Relaxed structures from a DFT study of gaseous WSCl4; name: tetrachlorosulfidotungsten

They can include metastable forms and fragments. An ion may have rearranged or come apart. Learned potentials proposed many of the starting structures.

The neutral form of WSCl4 (4 Cl, 1 S and 1 W atoms, singlet), relaxed in ωB97X-D3(BJ):
6
pbc="F F F"
W -0.031 -0.001 -0.027
S -1.603 -0.017 -1.363
Cl -0.73 -1.306 1.707
Cl -0.449 1.777 1.339
Cl 1.266 -1.77 -0.645
Cl 1.547 1.317 -1.012

The cation of WSCl4 (4 Cl, 1 S and 1 W atoms, charge +1, doublet), relaxed in ωB97X-D3(BJ):
6
pbc="F F F"
W 0.099 0.001 0.085
S -1.589 -0.035 -1.365
Cl -1.315 -1.332 1.2
Cl 0.162 1.538 1.643
Cl 1.691 -1.497 -0.053
Cl 0.952 1.324 -1.511

The anion of WSCl4 (4 Cl, 1 S and 1 W atoms, charge -1, doublet), relaxed in ωB97X-D3(BJ):
6
pbc="F F F"
W 0.049 0.083 -0.002
S 1.135 1.871 -0.053
Cl 0.757 -1.176 -1.848
Cl -1.905 0.447 -1.243
Cl -1.35 0.201 1.875
Cl 1.315 -1.426 1.27
